Relaxed point defects in Nd3Ni4Si4 (Immm)

Each is one defect in a periodic cell, named by the atoms that it adds and removes. Nearby atoms may have rearranged, and its site needn't be the most stable one. Unless it was free, the lattice is the bulk crystal's, which may come from another functional.

One Ni vacancy (Nd15Ni19Si20), relaxed in r2SCAN:
54
Lattice="-6.2106 3.3046 6.9013 -6.2106 3.3046 -6.9013 4.1404 -13.2183 0" pbc="T T T"
Nd -6.168 -0.053 -5.123
Nd -2.084 -6.98 -4.868
Ni -4.131 -4.592 -4.45
Ni -4.128 -2.06 -4.346
Ni -4.078 1.806 -4.33
Si -6.184 3.018 -4.108
Si -2.079 -3.285 -3.912
Si -6.21 -3.199 -3.866
Si -4.13 -0.068 -3.013
Si -4.225 -6.181 -2.831
Ni -6.303 -5.073 -2.548
Ni -6.204 -1.208 -2.51
Ni -6.208 1.37 -2.467
Ni -2.017 -5.22 -2.436
Ni -2.136 -1.216 -2.409
Nd -0.035 -9.547 -1.959
Nd -8.213 3.708 -2.001
Ni -6.121 -7.285 -1.763
Nd -4.146 -3.211 -1.761
Si 1.952 -11.097 -0.17
Si -6.248 -4.63 -0.167
Si -10.251 2.241 -0.203
Si -6.187 2.15 -0.182
Si -1.971 -4.459 -0.093
Nd -4.278 -0.061 -0.142
Nd -0.164 0.005 -0.093
Nd -3.846 -6.622 0.013
Nd -8.283 0.004 0.006
Nd 0.111 -6.544 0.144
Si -2.129 -2.111 0.113
Si 2.048 -8.754 0.23
Si -6.291 -2.232 0.193
Si -10.264 4.651 0.154
Si -1.903 -8.772 0.306
Ni -6.193 -5.941 1.718
Ni -2.125 0.774 1.778
Nd -8.216 3.149 1.82
Nd -4.232 -3.606 1.916
Ni -6.263 0.917 1.898
Nd 0.043 -10.302 1.993
Ni -1.976 -5.402 2.37
Ni -6.283 -1.427 2.434
Ni -2.012 -7.948 2.506
Ni -2.077 -1.497 2.524
Si -4.144 -0.298 2.764
Si -4.113 -6.8 2.88
Si -2.046 -3.366 3.932
Si -2.106 -9.706 3.984
Si -6.062 -2.877 4.151
Ni -4.212 -8.551 4.433
Ni -3.966 -1.826 4.451
Ni -4.148 -4.189 5.04
Nd -6.088 0.31 4.985
Nd -2.165 -6.425 5.09
